Relaxed structures: Fm-3m CrN(100) on Pn-3m SiC2N4(100)

5 cells of CrN(100) on 2 of SiC2N4(100), with [01-3] along [010]; the film is strained by +3.0% and −0.5% in the plane and −1.4% along its normal. The learned potential PET-MAD placed the film on the substrate, for up to three pairs of terminations. DFT then relaxed up to 6 Å on each side of the interface, with the rest of the substrate held and the rest of the film rigid, and the same atoms of each slab alone.

The strained slab of Fm-3m CrN(100) alone (110 Cr and 110 N atoms), relaxed in r2SCAN+rVV10:
220
Lattice="6.6394 0 0 0 13.2788 0 0 0 33.6" pbc="T T F"
N 0.008 0.326 6.553
Cr 4.62 0.972 6.605
N 2.664 1.654 6.553
Cr 0.636 2.3 6.605
N 5.32 2.982 6.553
Cr 3.292 3.628 6.605
N 1.336 4.31 6.553
Cr 5.948 4.956 6.605
N 3.992 5.638 6.553
Cr 1.964 6.284 6.605
N 0.008 6.966 6.553
Cr 4.62 7.612 6.605
N 2.664 8.293 6.553
Cr 0.636 8.94 6.605
N 5.32 9.621 6.553
Cr 3.292 10.267 6.605
N 1.336 10.949 6.553
Cr 5.948 11.595 6.605
N 3.992 12.277 6.553
Cr 1.964 12.923 6.605
Cr 0.077 0.361 8.593
N 4.76 1.042 8.57
Cr 2.733 1.688 8.593
N 0.776 2.37 8.57
Cr 5.388 3.016 8.593
N 3.432 3.698 8.57
Cr 1.405 4.344 8.593
N 6.088 5.026 8.57
Cr 4.061 5.672 8.593
N 2.104 6.354 8.57
Cr 0.077 7 8.593
N 4.76 7.682 8.57
Cr 2.733 8.328 8.593
N 0.776 9.01 8.57
Cr 5.388 9.656 8.593
N 3.432 10.338 8.57
Cr 1.405 10.983 8.593
N 6.088 11.665 8.57
Cr 4.061 12.311 8.593
N 2.104 12.993 8.57
N 0.185 0.415 10.664
Cr 4.829 1.077 10.66
N 2.841 1.743 10.664
Cr 0.845 2.405 10.66
N 5.497 3.07 10.664
Cr 3.501 3.733 10.66
N 1.513 4.398 10.664
Cr 6.157 5.06 10.66
N 4.169 5.726 10.664
Cr 2.173 6.388 10.66
N 0.185 7.054 10.664
Cr 4.829 7.716 10.66
N 2.841 8.382 10.664
Cr 0.845 9.044 10.66
N 5.497 9.71 10.664
Cr 3.501 10.372 10.66
N 1.513 11.038 10.664
Cr 6.157 11.7 10.66
N 4.169 12.366 10.664
Cr 2.173 13.028 10.66
Cr 0.273 0.458 12.711
N 4.92 1.122 12.711
Cr 2.928 1.786 12.711
N 0.937 2.45 12.711
Cr 5.584 3.114 12.711
N 3.592 3.778 12.711
Cr 1.6 4.442 12.711
N 6.248 5.106 12.711
Cr 4.256 5.77 12.711
N 2.264 6.434 12.711
Cr 0.273 7.098 12.711
N 4.92 7.762 12.711
Cr 2.928 8.426 12.711
N 0.937 9.09 12.711
Cr 5.584 9.754 12.711
N 3.592 10.417 12.711
Cr 1.6 11.081 12.711
N 6.248 11.745 12.711
Cr 4.256 12.409 12.711
N 2.264 13.073 12.711
N 0.369 0.506 14.756
Cr 5.016 1.17 14.756
N 3.025 1.834 14.756
Cr 1.033 2.498 14.756
N 5.68 3.162 14.756
Cr 3.688 3.826 14.756
N 1.697 4.49 14.756
Cr 6.344 5.154 14.756
N 4.352 5.818 14.756
Cr 2.361 6.482 14.756
N 0.369 7.146 14.756
Cr 5.016 7.81 14.756
N 3.025 8.474 14.756
Cr 1.033 9.138 14.756
N 5.68 9.802 14.756
Cr 3.688 10.466 14.756
N 1.697 11.13 14.756
Cr 6.344 11.793 14.756
N 4.352 12.457 14.756
Cr 2.361 13.121 14.756
Cr 0.465 0.554 16.8
N 5.113 1.219 16.8
Cr 3.121 1.882 16.8
N 1.129 2.546 16.8
Cr 5.776 3.21 16.8
N 3.785 3.874 16.8
Cr 1.793 4.538 16.8
N 6.44 5.202 16.8
Cr 4.449 5.866 16.8
N 2.457 6.53 16.8
Cr 0.465 7.194 16.8
N 5.113 7.858 16.8
Cr 3.121 8.522 16.8
N 1.129 9.186 16.8
Cr 5.776 9.85 16.8
N 3.785 10.514 16.8
Cr 1.793 11.178 16.8
N 6.44 11.842 16.8
Cr 4.449 12.505 16.8
N 2.457 13.169 16.8
N 0.561 0.603 18.844
Cr 5.209 1.267 18.844
N 3.217 1.931 18.844
Cr 1.225 2.594 18.844
N 5.873 3.258 18.844
Cr 3.881 3.922 18.844
N 1.889 4.586 18.844
Cr 6.537 5.25 18.844
N 4.545 5.914 18.844
Cr 2.553 6.578 18.844
N 0.561 7.242 18.844
Cr 5.209 7.906 18.844
N 3.217 8.57 18.844
Cr 1.225 9.234 18.844
N 5.873 9.898 18.844
Cr 3.881 10.562 18.844
N 1.889 11.226 18.844
Cr 6.537 11.89 18.844
N 4.545 12.553 18.844
Cr 2.553 13.217 18.844
Cr 0.657 0.651 20.889
N 5.305 1.315 20.889
Cr 3.313 1.979 20.889
N 1.321 2.643 20.889
Cr 5.969 3.306 20.889
N 3.977 3.97 20.889
Cr 1.985 4.634 20.889
N 6.633 5.298 20.889
Cr 4.641 5.962 20.889
N 2.649 6.626 20.889
Cr 0.657 7.29 20.889
N 5.305 7.954 20.889
Cr 3.313 8.618 20.889
N 1.321 9.282 20.889
Cr 5.969 9.946 20.889
N 3.977 10.61 20.889
Cr 1.985 11.274 20.889
N 6.633 11.938 20.889
Cr 4.641 12.602 20.889
N 2.649 13.266 20.889
Cr 2.745 0.035 22.933
N 0.753 0.699 22.933
Cr 5.401 1.363 22.933
N 3.409 2.027 22.933
Cr 1.417 2.691 22.933
N 6.065 3.355 22.933
Cr 4.073 4.019 22.933
N 2.081 4.682 22.933
Cr 0.09 5.346 22.933
N 4.737 6.01 22.933
Cr 2.745 6.674 22.933
N 0.753 7.338 22.933
Cr 5.401 8.002 22.933
N 3.409 8.666 22.933
Cr 1.417 9.33 22.933
N 6.065 9.994 22.933
Cr 4.073 10.658 22.933
N 2.081 11.322 22.933
Cr 0.09 11.986 22.933
N 4.737 12.65 22.933
N 2.841 0.083 24.977
Cr 0.85 0.747 24.977
N 5.497 1.411 24.977
Cr 3.505 2.075 24.977
N 1.514 2.739 24.977
Cr 6.161 3.403 24.977
N 4.169 4.067 24.977
Cr 2.178 4.731 24.977
N 0.186 5.394 24.977
Cr 4.833 6.058 24.977
N 2.841 6.722 24.977
Cr 0.85 7.386 24.977
N 5.497 8.05 24.977
Cr 3.505 8.714 24.977
N 1.514 9.378 24.977
Cr 6.161 10.042 24.977
N 4.169 10.706 24.977
Cr 2.178 11.37 24.977
N 0.186 12.034 24.977
Cr 4.833 12.698 24.977
Cr 2.938 0.131 27.021
N 0.946 0.795 27.021
Cr 5.593 1.459 27.021
N 3.602 2.123 27.021
Cr 1.61 2.787 27.021
N 6.257 3.451 27.021
Cr 4.266 4.115 27.021
N 2.274 4.779 27.021
Cr 0.282 5.442 27.021
N 4.929 6.107 27.021
Cr 2.938 6.77 27.021
N 0.946 7.434 27.021
Cr 5.593 8.098 27.021
N 3.602 8.762 27.021
Cr 1.61 9.426 27.021
N 6.257 10.09 27.021
Cr 4.266 10.754 27.021
N 2.274 11.418 27.021
Cr 0.282 12.082 27.021
N 4.929 12.746 27.021
